Relaxed structures from a DFT study of the aqueous equilibrium [Ni(C3H4N2)(H2O)5]²⁺ + C3H4N2 ⇌ [Ni(C3H4N2)2(H2O)4]²⁺ + H2O; ligand, in any protonation state: pyrazole

They can include metastable forms and fragments. Learned potentials proposed many of the starting structures.

A dissolved species (6 C, 16 H, 4 N, 1 Ni and 4 O atoms, charge +2, triplet), relaxed in B3LYP-D4 in a continuum of water:
31
pbc="F F F"
Ni 0.77 0.423 0.452
C -2.825 1.913 -1.059
C -2.149 1.949 -2.273
C -0.847 1.504 -1.973
N -0.744 1.22 -0.671
N -1.948 1.472 -0.134
H -3.848 2.166 -0.787
H -2.542 2.256 -3.239
H 0.01 1.373 -2.63
C 0.128 -3.711 0.47
C -0.927 -3.412 -0.384
C -0.887 -2.013 -0.532
N 0.121 -1.501 0.184
N 0.723 -2.542 0.783
H 0.494 -4.653 0.873
H -1.627 -4.109 -0.838
H -1.53 -1.359 -1.116
O 1.509 2.366 0.846
O -0.446 0.638 2.181
O 2.327 -0.34 1.688
O 2.105 0.254 -1.172
H 1.769 -0.325 -1.876
H 2.471 2.416 0.973
H 2.322 0.012 2.593
H -0.116 1.294 2.817
H 1.531 -2.369 1.38
H -2.088 1.32 0.865
H 1.308 3.009 0.146
H -0.581 -0.177 2.692
H 2.295 1.1 -1.609
H 3.222 -0.175 1.35

A dissolved species (6 C, 16 H, 4 N, 1 Ni and 4 O atoms, charge +2, triplet), relaxed in B3LYP-D4 in a continuum of water:
31
pbc="F F F"
Ni -0.301 0.864 0.291
C -0.933 -1.25 -3.253
C 0.25 -0.652 -3.671
C 0.635 0.173 -2.597
N -0.253 0.081 -1.602
N -1.193 -0.783 -2.015
H -1.6 -1.961 -3.738
H 0.763 -0.793 -4.619
H 1.505 0.818 -2.495
C 1.603 -1.946 2.738
C 1.799 -2.642 1.551
C 1.211 -1.836 0.558
N 0.696 -0.73 1.106
N 0.942 -0.813 2.424
H 1.881 -2.167 3.767
H 2.297 -3.6 1.422
H 1.138 -2.001 -0.515
O -0.435 1.7 2.243
O -2.171 -0.099 0.599
O -1.31 2.573 -0.442
O 1.503 1.918 0.004
H -1.922 2.986 0.189
H -2.183 -0.716 1.349
H -0.025 2.576 2.33
H -1.974 -1 -1.396
H 0.63 -0.058 3.034
H 2.166 1.769 0.698
H -2.923 0.5 0.742
H 1.386 2.881 -0.036
H -1.342 1.802 2.575
H -1.838 2.404 -1.24

A dissolved species (6 C, 16 H, 4 N, 1 Ni and 4 O atoms, charge +2, triplet), relaxed in B3LYP-D4 in a continuum of water:
31
pbc="F F F"
Ni -0.2 -0.602 0.811
C 3.223 -0.007 -1.515
C 2.68 -0.983 -2.343
C 1.471 -1.35 -1.722
N 1.295 -0.644 -0.599
N 2.363 0.162 -0.491
H 4.143 0.571 -1.577
H 3.101 -1.375 -3.265
H 0.726 -2.08 -2.031
C -1.647 2.444 -1.689
C -2.372 2.818 -0.564
C -2.02 1.876 0.421
N -1.143 0.993 -0.072
N -0.929 1.354 -1.348
H -1.588 2.863 -2.691
H -3.059 3.655 -0.468
H -2.354 1.795 1.453
O -1.611 -0.698 2.386
O -1.378 -1.969 -0.282
O 0.988 0.716 1.977
O 0.748 -2.206 1.818
H -2.306 -1.695 -0.368
H 0.543 1.539 2.238
H 0.136 -2.771 2.317
H -1.57 0.062 2.988
H -0.289 0.819 -1.933
H -1.409 -2.854 0.116
H 2.435 0.784 0.314
H 1.235 -2.808 1.232
H 1.321 0.325 2.801
H -2.534 -0.732 2.087

A dissolved species (6 C, 16 H, 4 N, 1 Ni and 4 O atoms, charge +2, triplet), relaxed in B3LYP-D4 in a continuum of water:
31
pbc="F F F"
Ni -0.001 -0.032 0.032
C 3.846 1.544 0.525
C 3.895 0.728 1.649
C 2.648 0.076 1.676
N 1.897 0.47 0.641
N 2.638 1.357 -0.044
H 4.569 2.233 0.093
H 4.718 0.619 2.351
H 2.262 -0.651 2.386
C -3.84 -1.628 -0.468
C -3.906 -0.782 -1.569
C -2.666 -0.118 -1.588
N -1.901 -0.532 -0.571
N -2.628 -1.445 0.095
H -4.553 -2.334 -0.048
H -4.736 -0.662 -2.261
H -2.293 0.632 -2.282
O -0.799 1.477 1.28
O 0.79 -1.596 -1.15
O 0.237 1.355 -1.562
O -0.244 -1.412 1.632
H 2.244 1.788 -0.879
H -2.224 -1.891 0.918
H -1.639 1.849 0.964
H -0.212 2.24 1.412
H 1.685 -1.426 -1.486
H 0.257 -1.811 -1.933
H 0.115 0.97 -2.446
H -0.383 2.101 -1.52
H -0.194 -0.997 2.509
H 0.417 -2.123 1.645

A dissolved species (6 C, 12 H, 4 N, 1 Ni and 2 O atoms, charge +2, singlet), relaxed in B3LYP-D4 in a continuum of water:
25
pbc="F F F"
Ni 0.442 -1.161 0.26
C -0.663 1.571 2.983
C -1.504 2.011 1.965
C -1.252 1.155 0.884
N -0.319 0.253 1.231
N 0.026 0.52 2.505
H -0.506 1.924 4
H -2.206 2.84 2
H -1.691 1.142 -0.11
C 0.626 1.531 -2.71
C -0.299 0.678 -3.302
C -0.463 -0.376 -2.391
N 0.318 -0.169 -1.32
N 0.968 0.991 -1.525
H 1.067 2.469 -3.042
H -0.789 0.801 -4.265
H -1.098 -1.259 -2.444
O 1.262 -2.617 -0.679
O 0.594 -2.169 1.891
H -0.25 -2.508 2.242
H 0.838 -3.485 -0.545
H 0.716 -0.057 2.984
H 1.359 -2.507 -1.641
H 1.201 -2.93 1.862
H 1.623 1.351 -0.833

A dissolved species (6 C, 12 H, 4 N, 1 Ni and 2 O atoms, charge +2, singlet), relaxed in B3LYP-D4 in a continuum of water:
25
pbc="F F F"
Ni 0.961 -0.837 -0.026
C 0.363 3.083 0.599
C 0.607 2.729 1.922
C 0.876 1.352 1.89
N 0.802 0.91 0.626
N 0.487 1.967 -0.144
H 0.12 4.037 0.134
H 0.592 3.378 2.793
H 1.111 0.663 2.699
C -2.636 -1.302 -1.747
C -3.069 -0.526 -0.676
C -1.913 -0.251 0.068
N -0.851 -0.828 -0.517
N -1.307 -1.459 -1.616
H -3.17 -1.749 -2.584
H -4.084 -0.203 -0.461
H -1.795 0.324 0.983
O 2.782 -0.859 0.581
O 1.111 -2.615 -0.746
H 0.38 1.865 -1.152
H -0.669 -1.987 -2.21
H 3.213 0.013 0.618
H 3.41 -1.451 0.131
H 0.681 -3.304 -0.207
H 1.998 -2.953 -0.958

A dissolved species (6 C, 12 H, 4 N, 1 Ni and 2 O atoms, charge +2, singlet), relaxed in B3LYP-D4 in a continuum of water:
25
pbc="F F F"
Ni 0.875 0.594 -0.575
C -0.696 1.599 2.978
C -1.898 1.31 2.34
C -1.539 0.915 1.042
N -0.205 0.966 0.909
N 0.291 1.382 2.089
H -0.471 1.937 3.988
H -2.899 1.377 2.756
H -2.163 0.598 0.21
C -0.886 -2.755 -1.912
C -0.87 -3.103 -0.565
C -0.287 -2.008 0.09
N 0.03 -1.062 -0.808
N -0.339 -1.531 -2.015
H -1.242 -3.282 -2.795
H -1.23 -4.025 -0.116
H -0.083 -1.854 1.146
O 1.811 2.24 -0.241
O 1.893 0.236 -2.166
H 1.295 1.501 2.219
H -0.179 -0.978 -2.857
H 1.271 3.048 -0.297
H 2.616 2.414 -0.759
H 2.377 0.977 -2.57
H 2.529 -0.498 -2.09

A dissolved species (6 C, 12 H, 4 N, 1 Ni and 2 O atoms, charge +2, singlet), relaxed in B3LYP-D4 in a continuum of water:
25
pbc="F F F"
Ni -0.155 -1.193 0.38
C -2.325 1.695 -1.363
C -2.85 1.835 -0.083
C -2.205 0.855 0.688
N -1.35 0.168 -0.085
N -1.431 0.69 -1.322
H -2.524 2.225 -2.292
H -3.598 2.549 0.25
H -2.308 0.612 1.743
C 3.366 0.499 -0.539
C 2.719 1.673 -0.164
C 1.425 1.277 0.203
N 1.301 -0.052 0.061
N 2.486 -0.506 -0.391
H 4.375 0.308 -0.897
H 3.128 2.68 -0.156
H 0.591 1.877 0.56
O 1.072 -2.612 0.799
O -1.615 -2.402 0.677
H -0.861 0.32 -2.082
H 2.626 -1.502 -0.556
H 1.499 -2.542 1.673
H 0.705 -3.513 0.747
H -2.508 -2.017 0.651
H -1.563 -2.924 1.497

A dissolved species (6 C, 12 H, 4 N, 1 Ni and 2 O atoms, charge +2, singlet), relaxed in B3LYP-D4 in a continuum of water:
25
pbc="F F F"
Ni -0.902 0.87 0.162
C 2.085 1.07 -2.513
C 1.997 -0.319 -2.475
C 0.974 -0.597 -1.558
N 0.474 0.553 -1.075
N 1.16 1.551 -1.664
H 2.729 1.743 -3.075
H 2.591 -1.034 -3.037
H 0.576 -1.554 -1.231
C 0.778 -2.163 2.186
C -0.429 -2.792 1.895
C -1.18 -1.838 1.192
N -0.47 -0.707 1.073
N 0.714 -0.92 1.675
H 1.664 -2.502 2.717
H -0.725 -3.804 2.156
H -2.18 -1.905 0.768
O -2.38 1.123 1.359
O -1.298 2.514 -0.755
H -2.281 0.716 2.238
H -1.722 3.225 -0.243
H 1.421 -0.186 1.71
H -1.836 2.402 -1.56
H 0.928 2.523 -1.461
H -2.687 2.034 1.516

A dissolved species (6 C, 12 H, 4 N, 1 Ni and 2 O atoms, charge +2, singlet), relaxed in B3LYP-D4 in a continuum of water:
25
pbc="F F F"
Ni 1.076 -0.329 0.581
C -1.742 2.524 0.775
C -0.719 3.32 0.27
C 0.392 2.469 0.169
N 0.056 1.241 0.589
N -1.239 1.288 0.949
H -2.778 2.744 1.027
H -0.769 4.374 0.011
H 1.402 2.672 -0.184
C -1.264 -2.738 -1.616
C -1.536 -1.566 -2.316
C -0.791 -0.571 -1.67
N -0.11 -1.11 -0.646
N -0.409 -2.423 -0.628
H -1.611 -3.761 -1.747
H -2.185 -1.448 -3.18
H -0.709 0.491 -1.889
O 2.075 -1.973 0.594
O 2.343 0.527 1.741
H 1.968 1.149 2.389
H 2.644 -2.105 -0.186
H -1.712 0.459 1.307
H 2.97 -0.034 2.23
H 0.02 -3.039 0.061
H 2.629 -2.164 1.371

A dissolved species (6 C, 12 H, 4 N, 1 Ni and 2 O atoms, charge +2, singlet), relaxed in B3LYP-D4 in a continuum of water:
25
pbc="F F F"
Ni 0.073 -1.12 -0.499
C -2.103 2.088 -1.539
C -0.856 2.615 -1.854
C 0.062 1.596 -1.554
N -0.596 0.524 -1.092
N -1.905 0.835 -1.086
H -3.107 2.504 -1.603
H -0.638 3.604 -2.248
H 1.146 1.58 -1.64
C 1.952 -0.131 2.907
C 1.041 0.92 2.923
C 0.266 0.752 1.767
N 0.683 -0.334 1.096
N 1.705 -0.855 1.802
H 2.75 -0.413 3.591
H 0.947 1.703 3.671
H -0.559 1.354 1.397
O -0.484 -1.963 -2.129
O 0.795 -2.807 0.082
H -2.601 0.163 -0.764
H 2.168 -1.705 1.48
H -1.01 -2.775 -2.015
H -0.968 -1.409 -2.767
H 1.017 -3.434 -0.63
H 0.221 -3.294 0.702

A dissolved species with 12 outer waters (6 C, 40 H, 4 N, 1 Ni and 16 O atoms, charge +2, triplet), relaxed in B3LYP-D4 in a continuum of water:
67
pbc="F F F"
Ni 0.256 -0.333 0.039
C 2.92 0.141 -3.194
C 2.618 -1.199 -3.417
C 1.748 -1.546 -2.366
N 1.539 -0.493 -1.569
N 2.254 0.521 -2.086
H 3.555 0.841 -3.733
H 2.975 -1.834 -4.224
H 1.261 -2.496 -2.156
C -1.111 3 -2.148
C -1.182 3.59 -0.889
C -0.838 2.559 0.007
N -0.577 1.431 -0.662
N -0.743 1.718 -1.963
H -1.305 3.389 -3.145
H -1.442 4.619 -0.654
H -0.756 2.583 1.091
O -1.101 -0.297 1.694
O -1.259 -1.477 -0.93
O 1.674 0.804 1.167
O 1.113 -2.137 0.754
H -2.114 -1.08 -0.627
H 1.938 1.625 0.68
H 0.575 -2.549 1.457
H -0.841 0.343 2.393
H -0.698 0.964 -2.666
H -1.293 -2.412 -0.595
H 2.284 1.436 -1.605
H 1.98 -1.948 1.18
H 1.272 1.087 2.022
H -1.999 -0.071 1.358
O 1.319 -1.457 4.18
H 2.087 -1.453 3.572
H 0.648 -2.008 3.725
O -1.552 -3.915 0.22
H -0.907 -4.595 -0.028
H -1.306 -3.655 1.138
O -0.784 -2.82 2.692
H -1.348 -3.19 3.414
H -1.122 -1.921 2.476
O 2.372 2.842 -0.473
H 3.241 3.311 -0.396
H 1.699 3.529 -0.597
O -4.175 1.788 -1.396
H -3.937 1.464 -2.302
H -3.605 2.561 -1.252
O 3.269 -1.174 2.132
H 2.957 -0.315 1.764
H 4.222 -1.225 1.967
O -1.209 -0.613 -3.522
H -1.189 -1.106 -2.667
H -0.609 -1.08 -4.122
O 4.779 4.106 -0.276
H 5.147 4.087 0.622
H 5.463 3.692 -0.827
O 0.369 1.015 3.544
H 0.316 1.66 4.265
H 0.718 0.169 3.931
O -2.264 -3.94 4.705
H -3.161 -4.193 4.434
H -2.399 -3.344 5.459
O -3.53 0.826 -3.882
H -4.233 0.271 -4.25
H -2.738 0.243 -3.83
O -3.377 -0.198 0.226
H -3.696 0.555 -0.344
H -4.168 -0.694 0.484
